Relaxed surfaces of LiNa5B6O12 (C2)

Miller indices refer to the conventional cell with roughly a = 8.0 Å, b = 11.8 Å, c = 6.3 Å, beta = 121.6°. A slab's termination, or an adsorbate's site, needn't be the most stable one. Unless it was free, the lattice is the bulk crystal's, which may come from another functional.

A (11-2) slab (24 B, 4 Li, 20 Na and 48 O atoms), relaxed in r2SCAN with the first 44 atoms held:
96
Lattice="7.1604 0 0 -0.2212 11.7175 0 0 0 26.4755" pbc="T T F"
O 4.87 1.357 11.013
O 1.148 4.519 11.04
B 5.962 0.71 11.342
B 2.257 5.137 11.335
O 2.306 6.548 11.353
O 5.785 11.022 11.392
Na 7.031 6.53 11.645
O 3.393 8.618 11.644
O -0.006 1.382 11.665
O 3.46 4.479 11.677
B 3.439 7.317 11.698
Na 3.382 10.956 11.705
O 6.915 8.972 11.842
B 6.922 10.282 11.776
B 1.203 0.733 11.989
O 0.925 11.039 12.049
B 4.637 5.167 12.056
O 4.589 6.582 12.065
O 2.304 1.396 12.253
O 5.726 4.522 12.384
Na 0.661 3.282 13.015
Na 4.273 2.603 13.078
Na 1.801 9.148 13.398
Li 5.788 8.159 13.515
O 0.262 7.191 14.007
O 3.701 10.354 14.034
O 5.08 0.665 14.347
B 1.354 6.544 14.336
B 4.81 10.971 14.329
O 1.399 5.139 14.386
Na 2.644 0.647 14.639
O 6.168 2.734 14.638
B 6.213 1.434 14.692
Na 6.156 5.072 14.699
O 2.547 7.216 14.659
O 6.013 10.313 14.671
O 2.528 3.089 14.835
B 2.536 4.398 14.77
O 3.699 5.155 15.043
B 3.756 6.568 14.983
B 0.03 11.001 15.049
O 0.202 0.698 15.059
O 4.857 7.23 15.246
O 1.119 10.356 15.378
Na 3.866 9.277 7.597
Li 0.317 8.112 7.949
O 6.12 9.589 7.856
O 2.177 7.564 7.974
O 6.855 0.207 8.168
B 6.93 10.569 8.201
O 3.023 5.336 8.349
B 3.135 6.725 8.312
B 0.564 1.246 8.625
Na 4.793 1.165 8.624
O 0.145 2.473 8.668
Na 0.867 4.593 8.72
O 4.404 7.25 8.695
O 1.059 10.23 8.689
B 4.052 4.452 8.77
O 3.861 3.184 8.982
O 5.318 5.07 9.003
B 5.527 6.451 9.005
B 2.055 11.19 8.991
O 1.85 0.806 9.06
O 3.305 10.818 9.203
O 6.698 6.987 9.307
Na 5.155 9.074 10.088
Na 1.53 8.446 10.151
Na 6.19 3.322 10.426
Li 3.069 2.227 10.451
Na 3.405 9.109 16.02
Na 6.986 8.429 16.09
Li 1.392 2.313 16.25
Na 4.528 3.282 16.374
O 2.78 1.156 17.087
O 6.258 4.682 17.12
B 3.948 0.624 17.434
B 0.291 5.169 17.384
O 0.492 6.55 17.443
O 3.933 10.966 17.462
Na 5.082 6.832 17.611
O 1.864 8.471 17.59
O 5.357 9.061 17.57
O 1.418 4.359 17.665
B 1.739 7.187 17.71
B 5.198 10.338 17.726
Na 1.401 10.647 17.664
O 5.036 1.423 17.831
O 2.796 6.298 18.038
B 2.657 4.913 18.121
O 6.241 11.228 18.087
B 6.297 0.885 18.252
O 3.586 4.099 18.574
O 0.037 1.695 18.755
Na 2.087 2.402 18.898
Na 5.679 3.429 18.904

A (100) slab (24 B, 4 Li, 20 Na and 48 O atoms), relaxed in r2SCAN with the first 48 atoms held:
96
Lattice="6.2624 0 0 0 11.9277 0 0 0 29.6662" pbc="T T F"
O 3.17 5.298 11.943
B 6.204 5.252 11.906
B 3.15 6.71 11.899
O 6.244 6.66 11.958
Na 2.166 9.307 12.036
O 1.118 1.439 12.144
Na 5.242 2.587 12.122
O 4.354 10.559 12.168
Na 3.158 0.739 13.152
O 3.158 3.254 13.152
O 0.027 4.588 13.152
B 3.158 4.562 13.152
B 0.027 7.403 13.152
O 3.158 7.361 13.152
O 0.027 8.714 13.152
Li 0.027 10.677 13.152
O 1.963 10.559 14.136
O 5.199 1.439 14.159
Na 1.075 2.587 14.182
O 0.073 6.66 14.345
Na 4.151 9.307 14.267
B 0.113 5.252 14.398
O 3.146 5.298 14.361
B 3.166 6.71 14.405
O 2.078 0.696 15.321
B 5.247 0.746 15.261
B 2.038 11.216 15.268
O 5.267 11.262 15.306
Na 4.263 3.344 15.399
O 0.188 4.595 15.531
O 3.214 7.403 15.507
Na 1.076 8.551 15.485
B 2.124 1.439 16.515
O 5.255 1.397 16.515
O 2.124 2.75 16.515
Li 2.124 4.713 16.515
Na 5.255 6.703 16.515
O 5.255 9.218 16.515
B 5.255 10.526 16.515
O 2.124 10.551 16.515
O 4.06 4.595 17.499
O 1.033 7.403 17.522
Na 3.172 8.551 17.544
Na 6.247 3.344 17.63
O 2.169 0.696 17.708
O 5.243 11.262 17.724
B 5.263 0.746 17.768
B 2.209 11.216 17.761
Na 5.071 0.994 6.762
Na 1.96 10.963 6.776
O 0.909 1.051 7.348
O 4.074 10.87 7.349
B 0.942 0.574 8.576
B 4.099 11.36 8.57
O 4.038 0.851 8.702
O 0.974 11.09 8.73
O 0.945 1.296 9.78
O 4.187 10.649 9.782
B 4.026 1.544 9.901
Na 1.167 6.995 9.885
B 0.892 10.402 9.934
O 3.887 2.846 10.011
O 0.79 9.103 10.036
Li 4.384 4.52 10.272
O 6.176 4.622 10.756
O 3.179 7.356 10.768
Na 1.841 3.22 10.914
Na 5.031 8.709 10.914
B 4.257 11.264 11.047
B 1.005 0.697 11.062
O 4.185 0.744 11.063
O 0.956 11.213 11.112
O 1.195 5.25 18.555
B 4.156 5.3 18.619
B 1.146 6.661 18.604
O 4.228 6.708 18.603
Na 3.382 2.745 18.752
Na 0.31 9.184 18.752
O 5.234 1.392 18.899
O 2.237 10.586 18.91
Li 4.029 10.484 19.394
O 1.361 3.14 19.631
B 1.259 4.438 19.733
O 4.527 8.81 19.655
Na 0.984 1.031 19.781
B 4.388 7.508 19.765
O 4.226 4.685 19.884
O 1.205 7.26 19.887
O 1.177 5.126 20.936
O 4.375 6.815 20.964
B 4.315 5.396 21.096
B 1.209 6.538 21.09
O 4.34 4.907 22.317
O 1.242 7.015 22.318
Na 0.191 5 22.89
Na 3.343 6.958 22.905

A (20-3) slab (30 B, 5 Li, 25 Na and 60 O atoms), relaxed in r2SCAN with the first 48 atoms held:
120
Lattice="11.7195 0 0 5.6497 10.2678 0 0 0 24.4175" pbc="T T F"
O 12.872 9.281 10.646
Na 8.392 1.038 10.694
Na 2.516 2.346 10.695
O 12.956 4.511 10.695
B 12.291 5.637 10.695
O 10.875 5.655 10.68
Na 6.479 6.835 10.697
B 10.119 6.848 10.7
O 8.817 6.884 10.745
O 12.957 6.886 10.711
O 10.866 8.047 10.695
B 12.276 8.124 10.691
O 8.529 3.453 11.585
O 6.485 2.235 11.739
B 7.22 3.441 11.657
O 6.458 4.627 11.697
B 5.052 4.659 11.739
O 4.385 5.787 11.739
Li 15.106 7.477 11.739
Na 8.913 9.153 11.685
B 5.074 2.172 11.821
O 4.403 3.412 11.782
Na 10.973 3.443 11.794
O 4.433 1.031 11.893
O 13.008 2.433 12.733
O 1.372 0.038 12.798
O 8.952 0.036 12.833
B 10.254 0 12.788
O 11.001 1.199 12.783
B 12.411 1.276 12.778
Na 2.458 4.458 12.782
Na 8.301 5.766 12.783
O 7.021 7.931 12.783
B 6.356 9.057 12.783
O 16.66 9.075 12.768
Na 12.264 10.255 12.784
B 13.005 6.861 13.745
O 14.314 6.872 13.672
Li 3.522 0.629 13.827
Na 9.048 2.305 13.772
O 12.27 5.655 13.827
O 12.243 8.046 13.784
B 10.837 8.079 13.827
O 10.17 9.207 13.827
B 10.859 5.592 13.909
O 10.188 6.831 13.869
Na 5.039 6.863 13.881
O 10.218 4.451 13.981
O 10.113 6.977 7.517
B 12.918 7.03 7.53
B 10.743 8.249 7.512
O 12.147 8.215 7.471
O 12.203 5.82 7.609
O 14.226 7.097 7.624
O 10.035 9.349 7.646
Na 9.047 2.765 7.71
B 10.791 5.761 7.666
Na 4.652 6.892 7.716
O 10.199 4.612 7.928
Li 3.553 0.724 8.069
O 2.953 2.908 8.429
O 7.417 1.293 8.543
O 5.164 2.113 8.53
B 6.564 2.29 8.504
B 4.232 3.186 8.451
O 7.017 3.632 8.451
Na 12.435 3.609 8.534
O 4.781 4.484 8.456
B 6.186 4.768 8.455
O 6.597 6.013 8.459
Na 8.237 7.718 8.567
Na 13.898 9.324 8.554
B 1.388 0.003 9.638
O 10.294 0.032 9.618
O 12.375 1.205 9.628
B 10.976 1.269 9.631
O 10.343 2.418 9.638
Na 14.766 5.782 9.582
O 6.284 9.079 9.645
B 16.591 9.048 9.741
O 8.346 10.264 9.652
Na 10.951 10.259 9.691
Li 9.517 4.262 9.758
O 15.937 7.924 9.876
B 6.4 2.201 14.837
O 4.988 2.272 14.847
O 7.108 3.417 14.776
Na 12.401 3.421 14.802
B 6.49 4.678 14.845
O 7.108 5.821 14.76
O 7.019 1.047 14.89
B 4.294 3.498 14.908
O 2.994 3.602 14.918
Na 8.287 7.898 14.907
Na 14.134 9.053 14.854
O 5.084 4.659 15.016
O 2.723 0.344 15.733
B 1.429 0.158 15.841
O 12.261 1.271 15.914
Li 9.826 4.127 15.928
Na 14.722 5.883 15.918
O 6.459 9.164 15.913
B 10.861 1.178 15.983
O 10.055 2.218 15.991
O 4.553 7.749 16.001
B 5.057 8.958 15.991
Na 10.747 10.086 15.967
O 15.987 10.131 16.02
Na 8.281 0.783 16.774
Na 2.288 2.539 16.783
Na 6.584 6.822 16.787
O 12.83 4.392 16.904
O 10.753 5.581 16.929
O 12.841 9.155 16.85
B 12.166 5.519 16.982
O 8.713 6.827 17.006
B 10.013 6.805 17.014
O 12.848 6.758 17.008
O 10.799 7.977 17.014
B 12.209 8.01 16.984

A (11-1) slab (12 B, 2 Li, 10 Na and 24 O atoms), relaxed in r2SCAN with the first 21 atoms held:
48
Lattice="7.0369 0 0 -2.5976 6.6726 0 0 0 25.2934" pbc="T T F"
B 2.323 4.832 10.648
O 3.518 4.082 10.692
Na 4.293 1.769 10.96
Na 0.676 2.433 11.324
O -1.284 3.709 11.34
B 4.714 4.495 11.32
O 2.359 6.08 11.31
O 4.677 5.771 11.925
Li 0 6.449 11.88
B 3.518 6.584 11.947
O 6.116 1.079 12.534
O 2.598 1.53 12.76
B 2.598 2.702 13.348
O 1.47 3.543 13.328
Na -0.921 3.327 13.662
O 0.371 5.594 13.844
B 1.432 4.826 13.912
Na 0.903 0.23 14.028
O 3.725 3.189 14.034
Na 4.519 0.919 14.342
O 2.598 5.218 14.611
O 4.525 4.254 7.554
B 4.528 5.477 7.964
O 3.391 6.311 8.034
O -1.313 6.051 8.528
B 5.963 0.889 8.647
Na 3.078 2.948 8.594
Na 1.068 6.252 8.569
O 4.861 1.578 8.782
Na -0.796 3.624 8.995
O 0.139 1.36 9.215
B 1.28 0.54 9.303
O 1.311 4.4 9.933
O 2.303 0.88 10.059
B 3.737 4.406 14.753
O -0.569 1.594 15.418
O 4.792 4.734 15.473
B 0.444 2.041 16.136
O 1.652 1.332 16.213
Na -0.284 5.721 16.333
Li 5.213 2.911 16.424
O 4 1.407 16.561
B 2.824 1.954 16.747
O 0.323 3.246 16.824
Na 2.936 6.435 16.855
O 2.656 3.185 17.356
B 1.468 3.931 17.378
O 1.372 5.173 17.723
